Relaxed structures from a DFT study of Zr in place of Nb at the 180° domain wall on (11-20) in R3c LiNbO3

They can include metastable forms and reference structures, such as a clean host or a free molecule. Learned potentials proposed many of the starting structures, and made any amorphous part.

The defect with the wall at one place (Li44Nb43O132Zr, charge -1), relaxed in r2SCAN+rVV10:
220
Lattice="9.2254 2.9541 0 -9.2254 5.9081 0 4.6119 1.4767 28.1051" pbc="T T T"
O -1.57 2.256 0.288
O 3.051 4.894 0.333
O -6.183 5.209 0.288
O -1.561 7.849 0.334
O 3.157 2.046 0.618
O -1.457 5 0.617
Nb 4.095 3.547 1.238
Nb -0.517 6.499 1.239
Nb -2.799 3.515 1.307
Li 0.196 3.575 1.33
Li 7.051 3.573 1.289
Nb -7.409 6.468 1.312
Li -4.417 6.529 1.332
Li 2.44 6.526 1.29
O 5.474 4.986 1.957
O 0.862 7.939 1.958
O 5.46 2.273 2.206
O 0.848 5.227 2.206
O 0.891 1.936 2.253
O -3.722 4.889 2.254
O -1.41 3.392 2.814
O -6.021 6.343 2.815
O 3.193 3.75 2.923
O -1.419 6.704 2.923
O 7.796 3.503 3.15
O 3.185 6.455 3.153
Nb -0.513 2.03 3.827
Li 2.508 2.073 3.815
Nb -5.121 4.979 3.832
Li -2.107 5.026 3.821
Nb 1.781 4.994 3.832
Li 4.776 4.98 3.843
Nb -2.831 7.949 3.83
Li 0.16 7.932 3.84
O 0.889 3.487 4.497
O -3.722 6.442 4.497
O 0.892 0.767 4.716
O -3.717 3.725 4.726
O 5.527 3.392 4.827
O 0.915 6.346 4.827
O 3.216 4.873 5.39
O -1.396 7.829 5.39
O -1.412 2.244 5.458
O -6.024 5.202 5.461
O 3.205 2.01 5.705
O -1.405 4.965 5.708
Nb 1.779 0.583 6.385
Nb -2.825 3.532 6.4
Li 0.17 3.539 6.397
Nb 4.088 3.525 6.383
Li 7.089 3.526 6.376
Li -4.438 6.491 6.391
Nb -0.524 6.481 6.384
Li 2.476 6.481 6.375
O 5.509 4.969 7.045
O 0.897 7.928 7.044
O 5.513 2.249 7.283
O 0.903 5.208 7.284
O 0.902 1.924 7.351
O -3.708 4.874 7.362
O -1.398 3.381 7.93
O -6.017 6.345 7.929
O 3.197 3.719 8.022
O -1.414 6.669 8.023
O 7.821 3.486 8.262
O 3.208 6.446 8.258
Li 2.469 2.041 8.935
Nb 6.391 2.06 8.946
Nb -5.149 5.007 8.945
Li -2.128 4.998 8.93
Nb 1.781 5.015 8.946
Li 4.781 5.017 8.947
Nb -0.517 2.032 8.957
Li 0.187 7.984 8.957
O 0.88 3.507 9.595
O -3.728 6.448 9.594
O 10.131 3.763 9.828
O 5.506 6.689 9.829
O 5.516 3.405 9.913
O 0.902 6.361 9.92
O 3.211 4.875 10.481
O -1.405 7.826 10.48
O 7.799 5.203 10.584
O 3.178 8.148 10.575
O 3.198 2.025 10.779
O -1.412 4.963 10.807
Nb 4.073 3.514 11.492
Li 7.087 3.521 11.508
Nb 11.012 3.538 11.542
Li 0.162 3.563 11.495
Li -4.432 6.537 11.489
Nb -0.533 6.472 11.488
Li 2.467 6.463 11.487
Nb 6.383 6.486 11.495
O 0.862 7.938 12.149
O 5.478 4.988 12.15
O 5.506 2.293 12.396
O -3.697 4.908 12.445
O 0.847 5.216 12.394
O 0.824 1.931 12.466
O -6.096 6.46 13.004
O -1.451 3.413 13.075
O 3.147 3.717 13.108
O -1.453 6.718 13.112
O 7.796 3.518 13.4
O 3.134 6.371 13.355
Li 2.468 2.127 14.027
Li -2.073 5.081 14.01
Nb 1.827 5.085 14.046
Li 4.754 5.055 14.014
Li 0.126 8.033 14.036
Zr 4.137 8.005 14.044
Nb 6.428 2.114 14.078
Nb 8.747 5.054 14.057
O 0.868 3.496 14.667
O -3.71 6.511 14.731
O 5.363 3.434 15
O 9.975 3.736 15.049
O 0.728 6.357 14.998
O 5.386 6.618 15.067
O -1.516 7.817 15.634
O 3.05 4.821 15.651
O 7.709 5.172 15.699
O 3.018 8.076 15.762
O 2.995 2.092 15.968
O -1.638 5.065 15.977
Li 8.31 3.534 16.632
Li 1.335 3.558 16.615
Nb 4.308 3.597 16.637
Li 3.655 6.456 16.647
Nb 6.618 6.52 16.559
Nb -0.301 6.56 16.643
Nb 2.032 9.451 16.57
Li -3.27 6.514 16.663
O 5.253 5.076 17.314
O 0.631 8.045 17.318
O 5.243 2.227 17.607
O 9.898 4.858 17.558
O 0.634 5.185 17.602
O 5.29 7.804 17.558
O 2.931 3.713 18.174
O -1.69 6.67 18.164
O 7.539 6.293 18.289
O 2.927 9.268 18.299
O 7.57 3.602 18.507
O 2.952 6.559 18.514
Li -1.001 5.03 19.149
Nb 8.953 5.097 19.148
Li 3.618 2.08 19.153
Nb 6.639 2.126 19.161
Nb 2.027 5.07 19.161
Li 5.963 5.102 19.174
Nb 4.337 8.045 19.161
Li 1.343 8.056 19.18
O 0.62 3.637 19.852
O -3.991 6.584 19.851
O 5.242 3.4 20.073
O 0.627 6.356 20.072
O 9.824 3.736 20.196
O 5.213 6.689 20.193
O 2.923 4.859 20.811
O 7.523 5.188 20.76
O -1.69 7.812 20.809
O 2.914 8.143 20.757
O 2.927 2.144 21.058
O -1.687 5.097 21.056
Li 1.346 3.589 21.731
Nb 4.342 3.59 21.723
Li 8.268 3.579 21.702
Li -3.263 6.541 21.73
Nb -0.269 6.542 21.72
Li 3.654 6.532 21.706
Nb 6.645 6.536 21.708
Nb 2.026 9.493 21.704
O 5.222 5.102 22.401
O 0.61 8.055 22.401
O 5.218 2.243 22.708
O 9.848 4.875 22.652
O 0.605 5.196 22.708
O 5.234 7.828 22.65
O 2.907 3.727 23.272
O -1.707 6.681 23.272
O 7.533 6.348 23.387
O 2.919 9.3 23.384
O 7.543 3.628 23.604
O 2.93 6.581 23.605
Li 3.651 2.137 24.262
Li -0.96 5.092 24.262
Nb 2.037 5.079 24.274
Li 5.922 5.051 24.288
Nb 8.938 5.095 24.275
Nb -2.575 8.034 24.272
Li 1.311 8.005 24.286
Nb 4.323 8.052 24.271
O 0.635 3.618 24.953
O -3.979 6.574 24.951
O 5.24 3.368 25.179
O 0.627 6.322 25.179
O 9.837 3.73 25.292
O 5.224 6.685 25.292
O 2.972 4.844 25.896
O 7.537 5.182 25.851
O -1.641 7.799 25.896
O 2.924 8.136 25.851
O 12.182 5.087 26.146
O 7.569 8.042 26.145
Li 1.378 3.544 26.812
Li 8.235 3.546 26.772
Nb 11.227 3.605 26.793
Li -3.237 6.499 26.813
Li 3.623 6.499 26.77
Nb 6.612 6.56 26.79
Nb 4.336 3.572 26.865
Nb -0.279 6.528 26.864
O 5.274 5.071 27.485
O 0.662 8.025 27.486
O 5.381 2.223 27.769
O 10.002 4.863 27.816
O 0.766 5.177 27.768
O 5.389 7.817 27.816

The defect with the wall at one place (Li44Nb43O132Zr, charge -1), relaxed in r2SCAN+rVV10:
220
Lattice="9.2254 2.9541 0 -9.2254 5.9081 0 4.6119 1.4767 28.1051" pbc="T T T"
O -1.571 2.262 0.295
O 3.05 4.899 0.335
O -6.185 5.214 0.294
O -1.563 7.853 0.335
O 3.152 2.05 0.62
O -1.461 5.004 0.618
Nb 4.095 3.548 1.238
Nb -0.521 6.503 1.239
Nb -2.807 3.517 1.3
Li 0.188 3.575 1.329
Li 7.051 3.579 1.288
Nb -7.418 6.47 1.303
Li -4.426 6.528 1.331
Li 2.439 6.532 1.291
O 5.471 4.989 1.96
O 0.858 7.941 1.959
O 5.455 2.274 2.207
O 0.842 5.228 2.206
O 0.888 1.938 2.257
O -3.725 4.892 2.259
O -1.414 3.397 2.817
O -6.026 6.347 2.818
O 3.189 3.756 2.924
O -1.423 6.708 2.924
O 7.789 3.505 3.151
O 3.178 6.459 3.155
Nb -0.519 2.036 3.822
Li 2.5 2.076 3.81
Nb -5.127 4.985 3.826
Li -2.115 5.028 3.818
Nb 1.775 4.996 3.83
Li 4.771 4.984 3.84
Li 0.156 7.935 3.837
Nb -2.837 7.952 3.83
O 0.886 3.489 4.498
O -3.725 6.445 4.499
O 0.886 0.766 4.717
O -3.723 3.725 4.727
O 5.518 3.393 4.83
O 0.907 6.347 4.83
O 3.208 4.879 5.394
O -1.404 7.834 5.394
O -1.414 2.247 5.459
O -6.026 5.206 5.462
O 3.198 2.015 5.704
O -1.412 4.969 5.709
Nb 1.775 0.582 6.379
Nb -2.829 3.531 6.396
Li 0.16 3.536 6.394
Nb 4.079 3.531 6.381
Li 7.083 3.534 6.375
Li -4.447 6.487 6.387
Nb -0.532 6.487 6.383
Li 2.471 6.489 6.373
O 5.507 4.966 7.045
O 0.895 7.926 7.044
O 0.899 1.923 7.35
O 5.501 2.247 7.285
O 0.891 5.206 7.287
O -3.71 4.873 7.36
O -1.399 3.378 7.929
O -6.019 6.347 7.926
O 3.195 3.723 8.028
O -1.415 6.675 8.03
O 7.812 3.481 8.267
O 3.199 6.441 8.26
Li 2.468 2.04 8.938
Nb 6.379 2.06 8.941
Nb -5.154 5.007 8.94
Li -2.128 4.999 8.925
Nb 1.77 5.016 8.941
Li 4.779 5.013 8.939
Nb -0.516 2.029 8.951
Li 0.192 7.983 8.951
O 0.88 3.505 9.595
O -3.729 6.444 9.593
O 10.131 3.756 9.823
O 5.504 6.678 9.821
O 5.506 3.398 9.924
O 0.89 6.355 9.93
O 3.196 4.881 10.501
O -1.422 7.832 10.502
O 7.801 5.204 10.578
O 3.178 8.146 10.565
O 3.198 2.031 10.786
O -1.412 4.968 10.809
Li 0.138 3.547 11.489
Nb 4.059 3.53 11.495
Li 7.082 3.54 11.51
Nb 11 3.548 11.548
Li -4.467 6.523 11.481
Nb -0.55 6.489 11.49
Li 2.465 6.484 11.488
Nb 6.377 6.489 11.485
O 5.492 4.975 12.152
O 0.865 7.926 12.152
O 5.506 2.272 12.407
O -3.693 4.913 12.423
O 0.845 5.198 12.4
O 0.837 1.939 12.453
O -6.076 6.435 12.982
O -1.433 3.4 13.053
O 3.175 3.688 13.142
O -1.429 6.689 13.148
O 7.812 3.5 13.411
O 3.151 6.343 13.35
Nb 1.792 5.051 14.02
Zr 4.117 7.964 14.028
Li 2.446 2.067 14.058
Nb 6.398 2.07 14.057
Li -2.117 5.003 14.06
Li 4.784 5.022 14.053
Nb 8.702 5.042 14.066
Li 0.144 8.002 14.061
O 0.886 3.489 14.69
O -3.705 6.489 14.757
O 10.101 3.75 14.97
O 5.54 6.652 14.968
O 5.496 3.409 15.073
O 0.865 6.348 15.067
O 3.169 4.873 15.646
O -1.422 7.843 15.638
O 7.789 5.229 15.708
O 3.121 8.167 15.786
O 3.177 2.026 15.952
O -1.443 4.982 15.952
Nb 4.101 3.524 16.593
Li 0.2 3.58 16.564
Li 7.115 3.572 16.574
Li -4.44 6.544 16.606
Nb -0.51 6.479 16.604
Li 2.484 6.49 16.592
Nb 6.406 6.487 16.641
Nb 1.833 9.367 16.595
O 5.466 4.994 17.284
O 0.809 7.957 17.304
O 5.363 2.257 17.612
O 10.012 4.898 17.565
O 0.757 5.218 17.598
O 5.369 7.848 17.57
O 3.078 3.7 18.244
O 7.697 6.317 18.212
O -1.551 6.638 18.244
O 3.068 9.286 18.245
O 7.604 3.587 18.53
O 2.979 6.545 18.536
Nb 2.021 5.05 19.147
Nb 8.975 5.076 19.132
Nb -2.591 8.008 19.14
Li 3.667 2.062 19.194
Li -0.939 4.997 19.2
Li 5.963 5.035 19.223
Li 1.325 7.992 19.224
Nb 4.313 8.05 19.189
O 0.659 3.612 19.86
O -3.952 6.563 19.868
O 5.289 3.372 20.111
O 0.672 6.326 20.109
O 9.86 3.71 20.184
O 5.245 6.666 20.18
O 7.552 5.197 20.73
O 2.938 8.143 20.746
O 2.944 4.837 20.828
O -1.667 7.792 20.825
O 2.955 2.128 21.064
O -1.658 5.085 21.063
Li 1.354 3.609 21.734
Nb 4.346 3.605 21.732
Li 8.26 3.571 21.687
Li 3.653 6.516 21.705
Nb 6.655 6.535 21.693
Li -3.244 6.557 21.74
Nb -0.269 6.561 21.73
Nb 2.03 9.505 21.712
O 5.244 5.102 22.411
O 0.632 8.055 22.413
O 9.865 4.871 22.645
O 5.25 7.827 22.646
O 5.219 2.242 22.731
O 0.606 5.198 22.731
O 2.914 3.719 23.287
O -1.7 6.673 23.287
O 7.545 6.336 23.379
O 2.93 9.293 23.382
O 7.555 3.622 23.601
O 2.942 6.577 23.606
Li 3.664 2.131 24.264
Li -0.953 5.084 24.258
Nb 2.036 5.08 24.266
Li 5.939 5.057 24.292
Nb 8.941 5.096 24.272
Nb -2.575 8.035 24.267
Li 1.327 8.007 24.294
Nb 4.338 8.048 24.267
O 0.636 3.615 24.956
O -3.976 6.57 24.957
O 5.249 3.373 25.188
O 0.636 6.327 25.189
O 9.84 3.73 25.291
O 5.229 6.683 25.291
O 7.541 5.186 25.847
O 2.928 8.14 25.849
O 2.968 4.845 25.902
O -1.644 7.801 25.903
O 12.184 5.089 26.147
O 7.571 8.043 26.146
Li 1.373 3.548 26.812
Li 8.233 3.551 26.771
Nb 11.229 3.606 26.791
Li -3.242 6.503 26.813
Li 3.62 6.504 26.769
Nb 6.616 6.563 26.795
Nb 4.33 3.584 26.859
Nb -0.285 6.54 26.859
O 5.276 5.076 27.488
O 0.662 8.03 27.489
O 5.372 2.227 27.772
O 10 4.866 27.817
O 0.758 5.18 27.771
O 5.388 7.819 27.816
